Relaxed structures from a DFT study of one Sn atom on free-standing monolayer 1H-MoS2 with two neighbouring empty S columns

They can include metastable forms and reference structures, such as a clean host or a free molecule. Learned potentials proposed many of the starting structures, and made any amorphous part.

A slab (Mo27S50Sn), relaxed in r2SCAN+rVV10:
78
Lattice="14.2758 8.2421 0 -14.2758 8.2421 0 0 0 17" pbc="T T F"
S -2.334 4.018 6.55
S -5.541 4.127 6.535
S 5.539 6.843 6.544
S -7.159 6.875 6.546
S 8.754 6.881 6.526
S 12.062 7.002 6.523
S -5.541 9.625 6.547
S 7.15 9.61 6.531
S 10.406 9.633 6.516
S -7.136 12.354 6.541
S -3.894 12.411 6.544
S 5.543 12.357 6.547
S 0.741 3.942 6.607
S 3.915 4.05 6.569
S -0.79 6.818 6.573
S 2.356 6.808 6.566
S -10.427 6.86 6.568
S -3.947 6.857 6.55
S -12.163 9.444 6.611
S -8.791 9.604 6.558
S -2.344 9.641 6.554
S 0.794 9.614 6.562
S 3.95 9.604 6.55
S 2.347 12.423 6.554
S -0.687 12.491 6.553
Mo 13.443 8.137 8.035
Mo -2.272 2.187 8.088
Mo -7.138 5.033 8.093
Mo -3.949 5.005 8.099
Mo -0.798 4.955 8.128
Mo 2.349 4.963 8.13
Mo 5.538 5.004 8.097
Mo -8.765 7.776 8.105
Mo -5.548 7.781 8.096
Mo -2.367 7.784 8.109
Mo 0.788 7.76 8.116
Mo 3.952 7.758 8.103
Mo 7.152 7.774 8.084
Mo 10.365 7.815 8.062
Mo -10.391 10.464 8.126
Mo -7.152 10.522 8.096
Mo 2.372 10.543 8.108
Mo 5.556 10.517 8.096
Mo 8.751 10.534 8.079
Mo -3.937 10.564 8.095
Mo -0.761 10.585 8.103
Mo -5.52 13.294 8.081
Mo 3.955 13.279 8.116
Mo -2.292 13.383 8.085
Mo 0.896 13.45 8.108
Mo 0.615 2.132 8.183
Mo -12.029 7.608 8.153
S -5.545 4.112 9.642
S 5.558 6.848 9.643
S -7.149 6.869 9.648
S 8.768 6.884 9.628
S 12.043 7.042 9.626
S -5.54 9.628 9.641
S 7.163 9.605 9.637
S 10.39 9.62 9.63
S -7.12 12.362 9.639
S -3.901 12.424 9.629
S -0.699 12.508 9.633
S -2.359 4.006 9.662
S 0.741 3.993 9.701
S 3.95 4.064 9.658
S -10.363 6.846 9.682
S -0.799 6.833 9.664
S 2.369 6.827 9.667
S -3.957 6.853 9.651
S -12.041 9.491 9.722
S -8.755 9.6 9.651
S -2.356 9.65 9.651
S 0.788 9.621 9.657
S 3.962 9.605 9.653
S 5.561 12.346 9.655
S 2.354 12.417 9.67
Sn 0.51 15.608 10.484

A slab (Mo27S50Sn), relaxed in r2SCAN+rVV10:
78
Lattice="14.2758 8.2421 0 -14.2758 8.2421 0 0 0 17" pbc="T T F"
S -2.312 4.068 6.505
S -0.745 6.858 6.538
S 10.432 9.619 6.517
S -2.19 15.075 6.523
S -0.493 1.184 6.583
S 0.919 4.034 6.564
S 3.966 4.038 6.633
S -5.532 4.131 6.552
S 2.437 6.84 6.581
S -7.209 6.91 6.599
S -3.955 6.863 6.554
S 5.598 6.857 6.576
S 8.813 6.874 6.554
S -8.814 9.625 6.638
S -5.552 9.615 6.578
S -2.34 9.625 6.555
S 0.837 9.619 6.556
S 3.995 9.637 6.561
S 7.189 9.63 6.553
S -7.109 12.358 6.587
S -3.907 12.36 6.567
S -0.695 12.424 6.563
S 5.521 12.423 6.576
S 2.333 12.471 6.562
S -10.565 7.054 6.655
Mo -2.198 2.249 8.03
Mo 0.89 2.268 8.136
Mo -3.91 5.009 8.088
Mo -0.732 4.995 8.072
Mo 5.588 5.029 8.149
Mo -7.138 5.055 8.116
Mo -5.552 7.779 8.123
Mo -2.345 7.775 8.096
Mo 0.837 7.777 8.106
Mo 4.011 7.796 8.124
Mo 7.21 7.792 8.108
Mo 10.455 7.79 8.075
Mo -3.93 10.528 8.12
Mo -0.74 10.539 8.112
Mo 8.807 10.532 8.089
Mo 2.398 10.563 8.113
Mo 5.582 10.558 8.108
Mo -5.489 13.285 8.117
Mo -2.297 13.282 8.115
Mo 3.897 13.348 8.136
Mo 0.801 13.412 8.131
Mo -0.506 15.813 8.061
Mo 3.919 2.264 8.24
Mo 2.419 5.012 8.163
Mo -8.808 7.826 8.187
Mo -7.129 10.533 8.15
Mo -12.101 7.739 8.287
S -2.275 4.043 9.611
S -5.507 4.116 9.643
S -3.929 6.841 9.647
S -0.761 6.835 9.636
S 8.84 6.9 9.644
S 7.208 9.635 9.647
S 10.492 9.62 9.596
S -2.171 15.152 9.64
S 0.785 4.079 9.688
S 4.006 4.115 9.739
S -7.154 6.874 9.684
S 2.419 6.88 9.683
S 5.616 6.89 9.675
S -8.721 9.636 9.743
S -5.52 9.607 9.682
S -2.332 9.607 9.661
S 0.833 9.612 9.661
S 3.999 9.647 9.666
S -7.079 12.377 9.688
S -3.903 12.369 9.672
S -0.709 12.412 9.674
S 2.338 12.428 9.677
S 5.537 12.394 9.661
S -10.463 6.878 9.764
S -11.953 9.556 9.807
Sn -0.271 0.861 10.495

A slab (Mo27S50Sn), relaxed in r2SCAN+rVV10:
78
Lattice="14.2758 8.2421 0 -14.2758 8.2421 0 0 0 17" pbc="T T F"
S -2.147 15.153 6.521
S 0.841 0.582 6.619
S -5.527 4.163 6.605
S -2.306 4.176 6.585
S 4.002 4.155 6.575
S 2.417 6.806 6.636
S -7.193 6.912 6.626
S -3.945 6.899 6.595
S -0.742 6.859 6.62
S 5.626 6.922 6.576
S 8.86 6.934 6.567
S -10.514 6.961 6.649
S -8.715 9.622 6.573
S -5.499 9.633 6.566
S -2.309 9.619 6.581
S 0.861 9.594 6.609
S 4.01 9.624 6.601
S 7.213 9.671 6.583
S 10.506 9.686 6.591
S -7.061 12.402 6.559
S -3.861 12.388 6.555
S -0.668 12.385 6.564
S 2.39 12.411 6.605
S 5.533 12.414 6.625
S 0.779 3.931 6.691
Mo 5.63 5.087 8.113
Mo -5.541 7.822 8.142
Mo 7.24 7.831 8.12
Mo 10.501 7.834 8.104
Mo -0.725 10.532 8.146
Mo -7.083 10.556 8.107
Mo -3.899 10.556 8.119
Mo 8.812 10.568 8.14
Mo -5.447 13.32 8.098
Mo -2.248 13.3 8.109
Mo -0.438 15.676 8.104
Mo 4.112 2.397 8.155
Mo -2.206 2.456 8.172
Mo 2.444 4.958 8.194
Mo -7.135 5.066 8.161
Mo -3.951 5.087 8.16
Mo -0.758 5.053 8.201
Mo -12.185 7.512 8.242
Mo -2.342 7.803 8.157
Mo 0.839 7.771 8.173
Mo 4.023 7.787 8.153
Mo -8.808 7.855 8.174
Mo 2.427 10.534 8.165
Mo 5.596 10.553 8.155
Mo 0.829 13.309 8.159
Mo 3.928 13.333 8.193
Mo 0.168 2.22 8.26
S 8.871 6.92 9.64
S -5.526 4.146 9.702
S 4.076 4.19 9.727
S 2.433 6.837 9.713
S -7.164 6.917 9.691
S -3.958 6.913 9.711
S -0.758 6.896 9.735
S 5.658 6.905 9.68
S -2.332 9.645 9.698
S 0.846 9.61 9.713
S 4.022 9.617 9.715
S 7.226 9.644 9.691
S 10.49 9.647 9.684
S -8.664 9.672 9.717
S -5.503 9.661 9.676
S -7.041 12.411 9.652
S -3.872 12.402 9.657
S -0.706 12.397 9.713
S 2.368 12.398 9.736
S 5.558 12.39 9.713
S -2.181 15.146 9.666
S 0.78 3.98 9.796
S -2.347 4.172 9.767
S -10.447 6.942 9.791
S 0.514 0.423 9.929
Sn 2.693 1.736 10.479

A slab (Mo27S50Sn), relaxed in r2SCAN+rVV10:
78
Lattice="14.2758 8.2421 0 -14.2758 8.2421 0 0 0 17" pbc="T T F"
S 7.147 4.127 6.541
S 2.39 6.846 6.545
S -3.967 6.861 6.549
S -0.787 6.863 6.546
S 5.581 6.872 6.547
S 8.817 6.905 6.545
S -5.564 9.617 6.544
S -2.363 9.629 6.531
S 0.819 9.622 6.535
S -3.923 12.382 6.527
S -0.715 12.437 6.517
S -2.164 15.186 6.525
S 2.111 1.226 6.61
S 0.743 4.023 6.566
S -5.537 4.121 6.562
S -2.328 4.062 6.553
S 3.937 4.068 6.557
S -10.476 6.911 6.608
S -7.186 6.878 6.565
S -8.795 9.606 6.568
S 3.981 9.637 6.551
S 7.194 9.633 6.555
S 10.489 9.641 6.553
S 5.526 12.39 6.573
S 2.329 12.453 6.551
Mo -0.49 15.816 8.036
Mo -2.164 2.292 8.107
Mo 3.883 2.252 8.125
Mo -7.145 5.044 8.116
Mo -3.943 5.024 8.107
Mo -0.782 5.027 8.115
Mo 2.367 5.005 8.104
Mo 5.552 5.028 8.095
Mo -8.787 7.793 8.13
Mo -5.565 7.785 8.103
Mo -2.374 7.794 8.095
Mo 0.805 7.785 8.092
Mo 3.981 7.788 8.096
Mo 7.196 7.792 8.096
Mo 10.46 7.807 8.086
Mo -7.158 10.535 8.097
Mo -3.951 10.548 8.084
Mo 5.574 10.541 8.109
Mo 8.803 10.532 8.104
Mo -0.762 10.553 8.079
Mo 2.376 10.561 8.099
Mo -5.507 13.297 8.081
Mo -2.309 13.311 8.063
Mo 3.908 13.314 8.129
Mo 0.774 13.422 8.088
Mo 0.589 2.262 8.152
Mo -12.106 7.707 8.184
S 3.952 4.101 9.65
S 7.161 4.136 9.639
S 2.39 6.858 9.647
S 5.583 6.871 9.642
S 8.825 6.893 9.63
S -5.551 9.631 9.642
S -2.36 9.642 9.637
S 0.804 9.625 9.642
S 10.5 9.623 9.633
S -3.914 12.392 9.629
S -0.733 12.429 9.631
S -2.139 15.151 9.628
S 2.214 1.31 9.721
S -5.533 4.114 9.657
S -2.328 4.071 9.669
S 0.764 4.085 9.681
S -10.431 6.887 9.702
S -7.163 6.879 9.666
S -3.961 6.87 9.653
S -0.787 6.884 9.653
S -8.766 9.63 9.658
S 3.972 9.629 9.651
S 7.195 9.618 9.652
S 2.306 12.437 9.662
S 5.534 12.375 9.665
Sn -0.486 0.884 10.483

A slab (Mo27S50Sn), relaxed in r2SCAN+rVV10:
78
Lattice="14.2758 8.2421 0 -14.2758 8.2421 0 0 0 17" pbc="T T F"
S 0.821 0.482 6.367
S 0.908 3.948 6.442
S -2.291 4.013 6.426
S -5.522 4.167 6.408
S 3.988 4.167 6.386
S -0.76 6.792 6.437
S -10.464 6.881 6.393
S -7.192 6.927 6.428
S -3.946 6.876 6.411
S 2.4 6.866 6.425
S 5.59 6.899 6.395
S 8.758 6.892 6.383
S 12.015 7.047 6.37
S -2.33 9.636 6.405
S 0.809 9.616 6.411
S 3.992 9.622 6.4
S 10.333 9.631 6.352
S -8.843 9.655 6.426
S -5.543 9.653 6.41
S 7.164 9.65 6.392
S -7.089 12.376 6.404
S -3.865 12.426 6.404
S 2.435 12.376 6.367
S 5.578 12.384 6.403
S -0.662 12.502 6.404
Mo -12.229 7.324 7.942
Mo 7.177 7.817 7.949
Mo 10.332 7.831 7.941
Mo 13.262 8.346 7.932
Mo -3.915 10.572 7.949
Mo -5.488 13.312 7.945
Mo -2.258 13.404 7.935
Mo 1.027 13.367 7.948
Mo -2.398 2.109 7.951
Mo 1.417 2.18 7.978
Mo 3.902 2.45 7.984
Mo -0.723 4.923 7.985
Mo -3.922 5.033 7.963
Mo 2.437 5.034 7.993
Mo -7.129 5.073 7.959
Mo 5.625 5.082 7.959
Mo -8.842 7.827 7.967
Mo -5.552 7.816 7.959
Mo -2.349 7.781 7.962
Mo 0.811 7.775 7.97
Mo 4 7.798 7.965
Mo 2.406 10.517 7.961
Mo 5.577 10.548 7.959
Mo -7.144 10.56 7.967
Mo -0.743 10.586 7.952
Mo 8.736 10.574 7.953
Mo 3.982 13.279 7.965
S -2.314 3.999 9.505
S 0.898 3.957 9.548
S -5.525 4.16 9.508
S -0.77 6.812 9.505
S -10.475 6.897 9.528
S -7.185 6.921 9.494
S -3.948 6.879 9.511
S 2.403 6.892 9.531
S 5.608 6.909 9.515
S 8.766 6.893 9.503
S 12.016 7.031 9.487
S -8.812 9.636 9.531
S -2.332 9.65 9.501
S 0.802 9.63 9.51
S 3.995 9.628 9.522
S 7.171 9.645 9.513
S 10.333 9.616 9.543
S -5.527 9.656 9.504
S -7.065 12.391 9.505
S -3.856 12.435 9.478
S 2.424 12.38 9.548
S 5.583 12.381 9.521
S -0.669 12.511 9.485
S 4.036 4.218 9.568
S -13.526 8.639 9.582
Sn 2.702 1.911 10.648
